Relaxed structures: P21/c CaTiSiO5(100) on I-42d CuInSe2(103)

2 cells of CaTiSiO5(100) on 2 of CuInSe2(103), with [011] along [3-1-1]; the film is strained by +4.0% and −4.8% in the plane and −0.4% along its normal. The learned potential PET-MAD placed the film on the substrate, for up to three pairs of terminations. DFT then relaxed up to 6 Å on each side of the interface, with the rest of the substrate held and the rest of the film rigid, and the same atoms of each slab alone.

The interface (32 Ca, 28 Cu, 28 In, 160 O, 56 Se, 32 Si and 32 Ti atoms), relaxed in r2SCAN+rVV10:
368
Lattice="2.893 10.4423 0 -11.5721 0 0 0 0 60.48" pbc="T T F"
Se -7.061 4.413 7.16
Se -1.275 4.413 7.16
Se -7.048 0.731 7.955
Se -1.262 0.731 7.955
Cu -8.579 5.796 8.024
Cu -2.793 5.796 8.024
Cu -8.25 2.751 8.371
Cu -2.464 2.751 8.371
In -5.336 9.316 9.1
In 0.45 9.316 9.1
Se -4.283 6.925 9.276
Se 1.503 6.925 9.276
In -5.892 4.821 9.397
In -0.106 4.821 9.397
Se -10.145 2.701 9.803
Se -4.359 2.701 9.803
Cu -6.027 0.83 10.108
Cu -0.241 0.83 10.108
Se -7.405 9.345 10.668
Se -1.619 9.345 10.668
Cu -8.576 7.281 11.159
Cu -2.79 7.281 11.159
Se -7.207 5.368 11.611
Se -1.421 5.368 11.611
In -8.709 3.25 11.896
In -2.923 3.25 11.896
Se -7.054 1.246 12.282
Se -1.268 1.246 12.282
In -5.786 9.687 12.718
In 0 9.687 12.718
Se -4.34 7.532 13.023
Se 1.446 7.532 13.023
Cu -5.786 5.668 13.522
Cu 0 5.668 13.522
Se -10.3 3.658 13.924
Se -4.514 3.658 13.924
Cu -5.786 1.649 14.327
Cu 0 1.649 14.327
Se -7.233 10.227 14.826
Se -1.447 10.227 14.826
In -8.679 8.072 15.131
In -2.893 8.072 15.131
Se -7.058 6.063 15.533
Se -1.272 6.063 15.533
In -8.679 4.053 15.935
In -2.893 4.053 15.935
Se -7.233 1.898 16.24
Se -1.446 1.898 16.24
Cu -8.679 0.034 16.74
Cu -2.893 0.034 16.74
Se -4.514 8.467 17.142
Se 1.272 8.467 17.142
Cu -5.786 6.458 17.544
Cu 0 6.458 17.544
Se -10.126 4.593 18.043
Se -4.34 4.593 18.043
In -5.786 2.439 18.348
In 0 2.439 18.348
Se -9.951 0.429 18.751
Se -4.165 0.429 18.751
In -8.679 8.862 19.153
In -2.893 8.862 19.153
Se -7.233 6.707 19.458
Se -1.447 6.707 19.458
Cu -8.679 4.843 19.957
Cu -2.893 4.843 19.957
Se -7.407 2.834 20.359
Se -1.621 2.834 20.359
Cu -8.679 0.824 20.761
Cu -2.893 0.824 20.761
Se -4.34 9.402 21.261
Se 1.446 9.402 21.261
In -5.786 7.248 21.566
In 0 7.248 21.566
Se -9.951 5.238 21.968
Se -4.165 5.238 21.968
In -5.786 3.229 22.37
In 0 3.229 22.37
Se -10.126 1.074 22.675
Se -4.34 1.074 22.675
Cu -8.679 9.652 23.174
Cu -2.893 9.652 23.174
Se -7.407 7.643 23.577
Se -1.621 7.643 23.577
Cu -8.754 5.699 24.016
Cu -2.935 5.66 24.006
Se -7.302 3.804 24.409
Se -1.482 3.763 24.479
In -2.845 1.561 24.75
In -8.752 1.657 24.795
Se -4.282 10.039 25.021
Se 1.69 10.038 25.203
In 0.104 8.001 25.55
Se -4.481 6.023 25.836
In -6.016 8.208 25.788
Se 1.386 5.731 25.978
Cu -5.796 4.081 26.224
Cu -0.126 3.92 26.484
Se -4.651 1.996 26.594
Se -10.316 1.951 26.898
Cu -2.861 10.379 26.988
Cu -8.692 10.34 27.303
In -2.638 6.604 27.5
Se -1.241 8.7 27.649
Se -7.535 8.307 27.921
In -8.695 5.986 28.133
In -8.126 1.831 28.385
Se -6.866 4.135 28.357
Se -1.525 4.493 28.403
Se -4.622 9.838 28.481
In -3.172 2.453 28.63
Se -1.477 0.659 29.102
O -9.291 5.482 30.161
O -8.018 1.934 30.529
O -0.672 7.004 30.626
O -1.699 10.288 30.635
O -4.246 2.594 30.701
O -8.745 7.922 30.985
O -10.694 2.436 31.099
O -4.664 5.13 31.056
O -3.434 7.603 31.063
Ca 0.401 9.075 31.124
O -1.652 3.324 31.2
Ca 0.193 4.87 31.185
O -5.956 8.418 31.166
Ca -3.96 9.97 31.266
Ca -6.577 3.645 31.431
Si -8.685 6.348 31.401
Si -4.256 1.121 31.515
Ti -0.841 1.647 31.511
O 2.601 10.323 31.515
Si -9.219 1.94 31.621
Ti -5.126 6.87 31.592
Si -1.932 7.154 31.592
Ti -3.233 4.116 31.679
Ti -7.594 9.217 31.73
O -7.144 5.988 31.874
O -2.749 0.972 32.147
O -9.329 0.418 32.223
O -2.212 5.66 32.267
O -5.51 1.286 32.603
O -9.796 6.156 32.597
O -8.645 3.076 32.655
O -1.467 8.28 32.683
O -0.452 1.72 33.413
O -3.613 3.574 33.396
O -4.802 6.927 33.407
O -7.813 8.698 33.511
O -4.133 9.49 33.74
O 0.147 4.274 33.759
O -6.256 4.022 33.892
O 1.008 9.197 33.891
Ti -5.932 0.605 34.434
Ti 1.276 5.759 34.423
Ca -6.954 6.376 34.434
Ti -0.801 8.454 34.444
Ca -2.508 1.119 34.455
O -7.547 1.46 34.477
Si 0.109 2.813 34.479
Ti -8.11 3.214 34.489
O -0.297 6.689 34.457
Si -4.203 8.047 34.494
Ca -9.295 0.045 34.572
Si -4.822 3.632 34.551
Ca -2.059 5.282 34.595
Si -9.126 8.817 34.554
O -1.425 10.177 34.561
O -8.658 4.931 34.654
O -9.979 2.444 35.052
O -2.746 7.636 35.065
O -4.863 2.157 35.206
O -9.2 7.34 35.196
O -1.109 2.843 35.59
O -4.223 4.747 35.566
O -5.446 8.063 35.571
O -8.577 9.961 35.572
O -6.315 0.024 36.377
O -7.518 3.318 36.373
O 0.918 5.245 36.377
O -0.286 8.539 36.373
O -2.597 0.692 36.781
O -6.936 5.913 36.781
O -9.034 0.373 36.892
O -1.802 5.594 36.892
Ca -9.645 2.764 37.43
O -3.097 3.105 37.424
Ca -2.413 7.985 37.43
O -7.437 8.326 37.424
Si -7.542 0.034 37.479
O 0.127 1.357 37.535
Ca -4.897 1.691 37.512
Ti -1.485 2.23 37.47
Si -7.011 4.429 37.456
Ti -3.66 4.839 37.469
Si -0.309 5.255 37.479
O -4.213 6.578 37.535
Ca -9.236 6.912 37.512
Ti -5.825 7.451 37.47
Si 0.222 9.65 37.456
Ti -8 10.061 37.469
O -5.519 4.082 38.042
O 1.713 9.303 38.042
O -0.379 3.773 38.155
O -4.718 8.994 38.155
O -7.04 1.15 38.56
O -8.236 4.443 38.559
O 0.193 6.372 38.56
O -1.004 9.664 38.559
O -1.886 1.655 39.367
O -3.089 4.949 39.363
O -6.225 6.876 39.367
O -7.428 10.17 39.363
O -9.745 2.327 39.769
O -2.513 7.548 39.769
O -4.607 2.011 39.879
O -8.946 7.233 39.879
Si -9.816 0.842 40.443
Ti -6.464 1.263 40.449
Ca -5.233 4.413 40.41
O -10.25 4.743 40.395
Si -2.584 6.063 40.443
Ti 0.768 6.484 40.449
Ca 2 9.635 40.41
O -3.017 9.964 40.395
Si -3.115 1.669 40.467
O -7.026 2.995 40.506
Ca -0.485 3.34 40.492
Ti -8.642 3.869 40.455
Si -7.455 6.89 40.467
O 0.207 8.216 40.506
Ca -4.824 8.561 40.492
Ti -1.409 9.09 40.455
O -8.324 0.5 41.029
O -1.092 5.721 41.029
O -3.188 0.186 41.144
O -7.528 5.407 41.144
O -11.04 0.852 41.549
O -2.61 2.781 41.549
O -3.807 6.073 41.549
O -6.95 8.003 41.549
O -5.896 1.367 42.341
O -9.032 3.293 42.344
O 1.336 6.588 42.341
O -1.8 8.515 42.344
O -5.314 3.962 42.749
O 1.919 9.183 42.749
O -0.18 3.642 42.86
O -4.519 8.863 42.86
Ti -11.436 0.279 43.437
Ca -8.023 0.813 43.397
O -1.475 1.153 43.392
Si -5.388 2.477 43.423
Ti -2.038 2.888 43.437
Si -10.259 3.304 43.447
Ti -4.203 5.5 43.437
Ca -0.791 6.034 43.397
O -5.815 6.374 43.392
Si 1.844 7.699 43.423
Ti -6.378 8.109 43.437
Si -3.027 8.525 43.447
O -2.591 4.626 43.502
Ca -7.614 4.961 43.479
O -6.93 9.848 43.502
Ca -0.382 10.182 43.479
O -3.897 2.131 44.009
O -8.237 7.352 44.009
O -10.329 1.821 44.123
O -3.097 7.042 44.123
O -6.614 2.491 44.526
O -9.758 4.42 44.527
O 0.618 7.712 44.526
O -2.525 9.641 44.527
O -1.467 2.997 45.33
O -4.603 4.924 45.335
O -5.806 8.218 45.33
O 2.629 10.145 45.335
O -8.123 0.375 45.737
O -0.891 5.596 45.737
O -2.985 0.06 45.846
O -7.324 5.281 45.846
Ti -7.02 1.918 46.422
Ca -3.611 2.462 46.377
O -8.628 2.792 46.362
Si -0.962 4.112 46.41
Ti -9.182 4.532 46.417
Si -5.833 4.938 46.434
Ti 0.213 7.139 46.422
Ca -7.95 7.683 46.377
O -1.395 8.013 46.362
Si -5.301 9.333 46.41
Ti -1.949 9.753 46.417
Si 1.4 10.159 46.434
O -5.404 1.044 46.473
Ca -10.435 1.389 46.459
O -9.743 6.265 46.473
Ca -3.202 6.61 46.459
O 0.53 3.77 46.996
O -3.81 8.991 46.996
O -5.906 3.456 47.111
O 1.327 8.677 47.111
O -0.988 0.83 47.516
O -2.185 4.122 47.517
O -5.328 6.051 47.516
O -6.525 9.343 47.517
O -7.41 1.342 48.312
O -8.614 4.636 48.308
O -0.178 6.563 48.312
O -1.381 9.857 48.308
O -3.659 1.998 48.704
O -7.998 7.219 48.704
O -10.107 1.714 48.827
O -2.874 6.935 48.827
Ca 0.811 4.082 49.329
O -4.184 4.44 49.252
Ca -3.529 9.303 49.329
O -8.523 9.661 49.252
Si -3.698 0.52 49.356
Ti -0.428 0.928 49.428
Si -8.643 1.317 49.392
O -0.963 2.692 49.408
Ca -5.927 3.005 49.429
Si -8.038 5.741 49.356
Ti -4.767 6.149 49.428
Si -1.41 6.538 49.392
O -5.302 7.913 49.408
Ca 1.305 8.226 49.429
Ti -2.566 3.559 49.452
Ti -6.906 8.78 49.452
O -2.256 0.146 50.016
O -6.596 5.367 50.016
O -1.444 5.102 50.153
O -5.784 10.324 50.153
O -4.941 0.55 50.475
O -8.073 2.442 50.47
O -9.28 5.771 50.475
O -0.84 7.663 50.47
O 0.167 1.107 51.219
O -3.048 3.048 51.229
O -4.172 6.328 51.219
O -7.388 8.269 51.229
O 0.994 3.719 51.665
O -3.346 8.94 51.665
O -5.796 3.161 51.816
O 1.436 8.382 51.816
Ti -5.207 0.09 52.267
Si -10.899 2.234 52.315
Ti -7.708 2.45 52.276
Ti -9.546 5.312 52.267
Si -3.666 7.455 52.315
Ti -0.475 7.671 52.276
Si -4.246 3.011 52.388
Si -8.585 8.232 52.388
Ca -1.687 0.366 52.596
Ca -1.656 4.513 52.613
Ca -6.026 5.588 52.596
Ca -5.996 9.734 52.613
O -6.831 0.851 52.828
O -9.402 1.682 52.801
O 0.401 6.072 52.828
O -2.17 6.903 52.801
O -4.08 1.467 52.948
O -8.135 4.139 52.871
O -8.42 6.689 52.948
O -0.902 9.36 52.871
O -0.605 2.407 53.267
O -3.95 4.259 53.326
O -4.944 7.628 53.267
O -8.289 9.48 53.326

The strained slab of P21/c CaTiSiO5(100) alone (32 Ca, 160 O, 32 Si and 32 Ti atoms), relaxed in r2SCAN+rVV10:
256
Lattice="2.893 10.4423 0 -11.5721 0 0 0 0 35.84" pbc="T T F"
O -8.927 5.134 6.532
O -1.695 10.355 6.532
O -7.926 1.771 6.585
O -0.693 6.992 6.585
O -4.436 2.699 6.909
O -8.775 7.92 6.909
O -0.389 0.025 6.999
O -1.687 3.319 7.037
O -4.728 5.246 6.998
O -6.026 8.54 7.037
O -10.695 2.483 7.066
O -3.463 7.704 7.067
Ca 0.357 4.874 7.239
Ca -3.982 10.095 7.239
Ca -6.845 3.806 7.252
Ca 0.387 9.027 7.253
Si -4.282 1.156 7.474
Si -9.198 1.933 7.547
Si -8.621 6.377 7.474
Si -1.965 7.154 7.547
Ti -0.82 1.725 7.582
Ti -3.326 4.08 7.584
Ti -5.16 6.946 7.582
Ti -7.665 9.302 7.584
O -2.732 1 8.044
O -7.071 6.221 8.044
O -9.509 0.45 8.203
O -2.277 5.671 8.203
O -5.476 1.124 8.634
O -8.686 3.055 8.644
O 1.756 6.345 8.634
O -1.454 8.276 8.644
O -0.453 1.732 9.389
O -3.582 3.607 9.376
O -4.792 6.953 9.389
O -7.921 8.828 9.376
O 0.161 4.29 9.701
O -4.178 9.511 9.701
O -6.263 4.016 9.837
O 0.97 9.238 9.837
Ti -5.952 0.604 10.416
Ca -2.589 1.163 10.433
Ti -8.086 3.235 10.435
Ti 1.28 5.825 10.415
Ca -6.929 6.385 10.433
Ti -0.854 8.456 10.435
Ca -9.335 0.081 10.528
O -7.561 1.47 10.464
Si 0.117 2.857 10.468
Si -4.82 3.644 10.498
Ca -2.102 5.302 10.528
O -0.328 6.691 10.464
Si -4.223 8.078 10.468
Si 2.412 8.865 10.498
O -8.669 4.949 10.603
O -1.437 10.171 10.602
O -9.994 2.454 11.038
O -2.761 7.675 11.038
O -4.857 2.169 11.162
O -9.197 7.39 11.162
O -1.125 2.861 11.546
O -4.253 4.761 11.537
O -5.464 8.082 11.546
O -8.593 9.982 11.537
O -6.324 0.037 12.349
O -7.527 3.332 12.346
O 0.909 5.259 12.349
O -0.295 8.553 12.346
O -2.606 0.706 12.754
O -6.945 5.927 12.754
O -9.043 0.386 12.864
O -1.811 5.607 12.864
Ti -1.495 2.244 13.442
Ca -9.654 2.778 13.402
O -3.106 3.118 13.396
Si -7.02 4.442 13.428
Ti -3.669 4.853 13.441
Ti -5.834 7.465 13.442
Ca -2.422 7.999 13.402
O -7.446 8.339 13.396
Si 0.213 9.664 13.428
Ti -8.009 10.074 13.441
Si -7.551 0.048 13.452
O 0.118 1.37 13.507
Ca -4.906 1.705 13.484
Si -0.318 5.269 13.452
O -4.222 6.591 13.507
Ca -9.246 6.926 13.484
O -5.528 4.096 14.014
O 1.704 9.317 14.014
O -0.388 3.786 14.127
O -4.728 9.007 14.127
O -7.049 1.164 14.532
O -8.245 4.456 14.531
O 0.183 6.385 14.532
O -1.013 9.678 14.531
O -1.895 1.668 15.339
O -3.098 4.962 15.335
O -6.234 6.889 15.339
O -7.437 10.184 15.335
O -9.755 2.34 15.742
O -2.522 7.562 15.742
O -4.616 2.025 15.851
O -8.956 7.246 15.851
Si -9.826 0.856 16.415
Ti -6.474 1.276 16.422
Si -3.124 1.682 16.439
Ti -8.651 3.883 16.427
Ca -5.242 4.427 16.382
O 1.313 4.757 16.367
Si -2.593 6.077 16.415
Ti 0.759 6.497 16.422
Si -7.464 6.903 16.439
Ti -1.418 9.104 16.427
Ca 1.99 9.648 16.382
O -3.026 9.978 16.367
O -7.035 3.009 16.478
Ca -0.494 3.354 16.464
O 0.198 8.23 16.478
Ca -4.833 8.575 16.464
O -8.334 0.514 17.001
O -1.101 5.735 17.001
O -3.197 0.2 17.116
O -7.537 5.421 17.116
O -11.049 0.866 17.521
O -2.619 2.795 17.521
O -3.816 6.087 17.521
O -6.959 8.016 17.521
O -5.905 1.38 18.313
O -9.041 3.307 18.316
O 1.327 6.601 18.313
O -1.809 8.528 18.316
O -5.323 3.976 18.721
O 1.909 9.197 18.721
O -0.189 3.656 18.832
O -4.528 8.877 18.832
Ti -11.445 0.292 19.409
Ca -8.032 0.826 19.369
O -1.484 1.167 19.364
Si -5.398 2.491 19.395
Ti -2.047 2.901 19.409
Si -10.269 3.318 19.419
Ti -4.212 5.513 19.409
Ca -0.8 6.048 19.369
O -5.824 6.388 19.364
Si 1.835 7.712 19.395
Ti -6.387 8.123 19.409
Si -3.036 8.539 19.419
O -2.6 4.64 19.474
Ca -7.624 4.974 19.451
O -6.94 9.861 19.474
Ca -0.391 10.196 19.451
O -3.906 2.144 19.982
O -8.246 7.366 19.982
O -10.338 1.835 20.095
O -3.106 7.056 20.095
O -6.623 2.505 20.499
O -9.767 4.434 20.499
O 0.609 7.726 20.499
O -2.534 9.655 20.499
O -1.476 3.011 21.302
O -4.612 4.938 21.307
O -5.815 8.232 21.302
O 2.62 10.159 21.307
O -8.133 0.389 21.709
O -0.9 5.61 21.709
O -2.994 0.074 21.819
O -7.334 5.295 21.819
Ca -3.62 2.476 22.349
O -8.637 2.805 22.335
Ca -7.96 7.697 22.349
O -1.405 8.026 22.335
O -5.413 1.057 22.446
Ca -10.444 1.402 22.431
Ti -7.029 1.931 22.394
Si -0.971 4.125 22.382
Ti -9.191 4.546 22.389
Si -5.842 4.952 22.406
O -9.752 6.279 22.446
Ca -3.212 6.623 22.431
Ti 0.204 7.153 22.394
Si -5.311 9.347 22.382
Ti -1.959 9.767 22.389
Si 1.391 10.173 22.406
O 0.521 3.783 22.968
O -3.819 9.005 22.968
O -5.915 3.469 23.083
O 1.317 8.69 23.083
O -0.998 0.844 23.489
O -2.194 4.136 23.489
O -5.337 6.065 23.489
O -6.534 9.357 23.489
O -7.42 1.356 24.284
O -8.623 4.65 24.28
O -0.187 6.577 24.284
O -1.39 9.871 24.28
O -3.668 2.011 24.676
O -8.007 7.233 24.676
O -10.116 1.728 24.799
O -2.883 6.949 24.799
O -4.193 4.453 25.224
O -8.533 9.674 25.224
Si -3.707 0.534 25.328
Ca 0.802 4.096 25.301
Si -8.047 5.755 25.328
Ca -3.538 9.317 25.301
Ti -0.437 0.941 25.4
Si -8.652 1.331 25.364
O -0.972 2.705 25.38
Ca -5.937 3.018 25.402
Ti -2.575 3.573 25.424
Ti -4.777 6.162 25.4
Si -1.419 6.552 25.364
O -5.312 7.927 25.38
Ca 1.296 8.24 25.402
Ti -6.915 8.794 25.424
O -2.266 0.159 25.988
O -6.605 5.381 25.988
O -1.453 5.116 26.125
O -5.793 10.337 26.125
O -4.95 0.564 26.448
O -8.082 2.456 26.442
O -9.289 5.785 26.448
O -0.85 7.677 26.442
O 0.158 1.121 27.191
O -3.057 3.062 27.201
O -4.182 6.342 27.191
O -7.397 8.283 27.201
O 0.984 3.733 27.637
O -3.355 8.954 27.637
O -5.805 3.175 27.788
O 1.427 8.396 27.788
Ti -5.216 0.104 28.239
Ti -7.717 2.464 28.248
Ti -9.555 5.325 28.239
Ti -0.485 7.685 28.248
Si -10.908 2.247 28.287
Si -3.676 7.468 28.287
Si -4.255 3.025 28.36
Si -8.594 8.246 28.36
Ca -1.696 0.38 28.568
Ca -1.666 4.526 28.586
Ca -6.035 5.601 28.568
Ca -6.005 9.747 28.586
O -6.84 0.865 28.8
O -9.412 1.696 28.773
O -8.144 4.153 28.843
O 0.392 6.086 28.8
O -2.179 6.917 28.773
O -0.911 9.374 28.843
O -4.09 1.481 28.92
O -8.429 6.702 28.92
O -0.614 2.421 29.239
O -4.954 7.642 29.239
O -3.959 4.273 29.298
O -8.298 9.494 29.298
